Relaxed structures: P-1 Ca2V2O7(100) on I41/a HfGeO4(001)

1 cell of Ca2V2O7(100) on 2 of HfGeO4(001), with [010] along [110]; the film is strained by +2.1% and −4.7% in the plane and +0.9% along its normal. The learned potential PET-MAD placed the film on the substrate, for up to three pairs of terminations. DFT then relaxed up to 6 Å on each side of the interface, with the rest of the substrate held and the rest of the film rigid, and the same atoms of each slab alone.

The interface (16 Ca, 14 Ge, 14 Hf, 112 O and 16 V atoms), relaxed in r2SCAN+rVV10:
172
Lattice="4.8456 4.8456 0 -4.8456 4.8456 0 0 0 56" pbc="T T F"
O 1.048 1.24 7.301
O -1.05 3.604 7.302
O 1.048 6.085 7.301
O -1.05 8.45 7.302
Ge 0 4.843 8.021
Ge 0 9.689 8.021
Hf 2.422 2.421 8.277
Hf 2.422 7.267 8.277
O -3.602 3.966 8.97
O 1.244 3.966 8.97
O -1.242 5.724 8.971
O 3.603 5.724 8.971
O 1.32 1.579 9.993
O -1.321 3.266 9.993
O 1.32 6.425 9.993
O -1.321 8.111 9.993
Ge 0 2.422 10.809
Hf -2.423 4.844 10.805
Hf 2.423 4.844 10.805
Ge 0 7.268 10.809
O -0.841 1.115 11.66
O 0.842 3.731 11.66
O -0.841 5.961 11.66
O 0.842 8.576 11.66
O -1.584 3.724 12.574
O 3.261 3.724 12.574
O -3.261 5.968 12.574
O 1.584 5.968 12.574
Hf 0 0 13.437
Ge -2.423 2.423 13.437
Ge 2.423 2.423 13.437
Hf 0 4.846 13.437
O -1.122 1.584 14.301
O 1.122 3.261 14.301
O -1.122 6.43 14.301
O 1.122 8.107 14.301
O -1.122 4.007 15.187
O 3.724 4.007 15.187
O -3.724 5.684 15.187
O 1.122 5.684 15.187
Hf 0 2.423 16.051
Ge -2.423 4.846 16.051
Ge 2.423 4.846 16.051
Hf 0 7.268 16.051
O -3.261 3.545 16.914
O 1.584 3.545 16.914
O -1.584 6.147 16.914
O 3.261 6.147 16.914
O 0.839 1.301 17.8
O -0.839 3.545 17.8
O 0.839 6.147 17.8
O -0.839 8.39 17.8
Ge 0 0 18.664
Hf -2.423 2.423 18.664
Hf 2.423 2.423 18.664
Ge 0 4.846 18.664
O -3.545 4.006 19.516
O 1.304 4.008 19.514
O -1.297 5.68 19.528
O 3.553 5.68 19.537
O 1.288 1.571 20.417
O -1.31 3.253 20.433
O 1.292 6.426 20.41
O -1.31 8.097 20.452
Ge 0.001 2.424 21.288
Hf -2.427 4.837 21.273
Hf 2.419 4.854 21.296
Ge -0.002 7.246 21.291
O 0.843 3.734 22.105
O 0.832 8.571 22.122
O -0.852 1.164 22.194
O -0.871 5.97 22.155
O -3.263 5.943 23.01
O 1.518 5.962 22.987
O -1.585 3.674 23.127
O 3.28 3.789 23.139
Ge 2.383 2.451 23.865
Hf -4.747 4.862 23.896
Ge 2.353 7.219 23.898
Hf -0.053 4.876 23.96
O 0.974 3.164 24.604
O 1.058 8.074 24.711
O -1.292 6.416 24.792
O -1.357 1.358 24.882
O 1.072 5.648 25.573
O -3.892 5.342 25.872
O -1.193 4.106 25.965
O 2.938 3.903 26.401
V 2.574 5.497 26.473
Ca 0.553 2.63 26.715
Ca -0.149 7.278 26.674
V -2.496 4.811 26.816
O -1.228 1.482 27.517
O -2.068 6.236 27.604
O 1.185 5.807 27.987
O -2.909 3.743 28.136
O -0.517 8.234 28.763
O 0.602 3.288 28.951
V 0.805 4.923 29.399
O 0.706 0.814 29.66
Ca -1.316 2.091 29.684
V 0.683 8.871 29.734
Ca -2.188 7.117 29.816
O 2.216 4.955 30.34
O -0.569 5.435 30.25
O -2.854 3.341 30.925
O -0.349 8.566 31.27
O -0.561 1.921 31.966
O -2.609 6.638 32.026
Ca 2.883 4.877 32.524
Ca -0.985 4.963 32.502
V 0.948 7.943 32.451
O 1.02 6.305 32.624
V 0.822 2.133 32.926
O 0.901 3.79 33.338
O -2.82 3.911 33.455
O -0.567 8.209 33.758
O 0.638 1.277 34.433
O 2.885 5.588 34.731
O -0.831 5.699 34.854
V -0.751 7.356 35.265
O -0.943 3.183 35.568
V -0.876 1.545 35.737
Ca 1.058 4.531 35.69
Ca -2.81 4.611 35.667
O 2.679 2.852 36.164
O 0.632 7.568 36.226
O 0.419 0.919 36.919
O 2.924 6.143 37.264
O 0.664 4.216 38.021
O -2.134 4.345 37.961
V -0.625 0.675 38.446
Ca 2.289 2.54 38.497
Ca 1.311 7.3 38.519
O -0.552 8.729 38.619
V -0.751 4.556 38.921
O -0.672 6.213 39.333
O 0.454 1.489 39.45
O 2.706 5.787 39.753
O -0.934 3.7 40.428
O 1.313 8.011 40.726
O 2.442 3.277 40.849
V 2.522 4.934 41.26
O -2.515 5.606 41.563
Ca 0.463 2.189 41.662
V -2.449 3.968 41.732
Ca -0.514 6.955 41.685
O 3.905 5.146 42.221
O 1.106 5.275 42.159
O -1.154 3.342 42.914
O -3.494 3.721 43.259
O 1.169 2.081 43.933
O -0.896 6.539 43.935
V -2.248 2.959 44.447
Ca 0.627 4.743 44.409
O 2.599 6.164 44.504
Ca 4.668 4.943 44.601
V -2.244 6.984 44.835
O 2.739 3.745 45.353
O -1.036 3.53 45.468
O 1.176 8.128 45.718
O -2.435 5.96 46.238
O 0.556 5.481 46.722
O -0.257 0.798 46.924
V 0.816 7.135 47.164
V 1.194 1.363 47.586
Ca 2.676 4.585 47.605
Ca -1.165 4.037 47.66
O -0.512 7.744 47.947
O 0.988 2.988 48.091
O 2.243 7.024 48.08
O -2.981 5.198 48.698

The strained slab of P-1 Ca2V2O7(100) alone (16 Ca, 56 O and 16 V atoms), relaxed in r2SCAN+rVV10:
88
Lattice="4.8456 4.8456 0 -4.8456 4.8456 0 0 0 38.4" pbc="T T F"
O 1.517 6.693 7.589
O 2.373 4.06 8.212
O -3.728 4.847 8.219
O -0.962 4.156 8.35
Ca -0.331 7.841 8.635
Ca 0.681 2.453 8.694
V 2.172 5.687 8.71
V -2.299 4.752 9.134
O -1.23 1.4 9.393
O -2.057 6.412 9.576
O 0.943 5.93 10.049
O -2.646 3.76 10.581
O -0.45 8.336 10.824
O 0.616 3.296 10.944
V 0.756 4.906 11.456
Ca -1.3 2.095 11.713
O 0.757 0.867 11.787
V 0.759 8.918 11.845
Ca -2.124 7.153 11.882
O 2.189 4.967 12.357
O -0.588 5.365 12.354
O -2.838 3.321 13.03
O -0.333 8.545 13.375
O -0.546 1.901 14.072
O -2.593 6.618 14.132
Ca -0.969 4.942 14.608
Ca 2.899 4.856 14.63
V 0.964 7.923 14.557
O 1.036 6.285 14.73
V 0.838 2.112 15.032
O 0.917 3.769 15.444
O -2.804 3.89 15.561
O -0.551 8.189 15.864
O 0.654 1.256 16.539
O 2.901 5.567 16.837
O -0.815 5.678 16.96
V -0.735 7.336 17.371
O -0.927 3.162 17.674
V -0.86 1.524 17.843
Ca 1.074 4.511 17.796
Ca -2.794 4.59 17.773
O 2.695 2.831 18.27
O 0.648 7.548 18.332
O 0.435 0.898 19.025
O 2.94 6.122 19.37
O 0.68 4.195 20.127
O -2.118 4.324 20.067
V -0.609 0.655 20.552
Ca 2.305 2.519 20.603
Ca 1.327 7.279 20.625
O -0.536 8.708 20.725
V -0.735 4.535 21.027
O -0.656 6.192 21.439
O 0.47 1.468 21.556
O 2.722 5.766 21.859
O -0.918 3.679 22.534
O 1.329 7.99 22.832
O 2.458 3.256 22.955
V 2.538 4.913 23.366
O -2.499 5.585 23.669
Ca 0.479 2.168 23.768
V -2.433 3.947 23.837
Ca -0.498 6.934 23.791
O 3.921 5.125 24.327
O 1.122 5.254 24.265
O -1.138 3.322 25.02
O -3.478 3.7 25.365
O 1.185 2.06 26.039
O -0.88 6.519 26.041
Ca 0.643 4.722 26.515
V -2.232 2.938 26.553
O 2.615 6.143 26.61
Ca 4.684 4.922 26.707
V -2.228 6.963 26.941
O 2.756 3.724 27.459
O -1.02 3.51 27.574
O 1.192 8.107 27.823
O -2.419 5.939 28.344
O 0.572 5.46 28.828
O -0.241 0.778 29.03
V 0.832 7.114 29.27
V 1.21 1.342 29.692
Ca 2.692 4.564 29.711
Ca -1.15 4.016 29.765
O -0.496 7.723 30.053
O 1.004 2.968 30.197
O 2.259 7.003 30.186
O -2.965 5.178 30.803
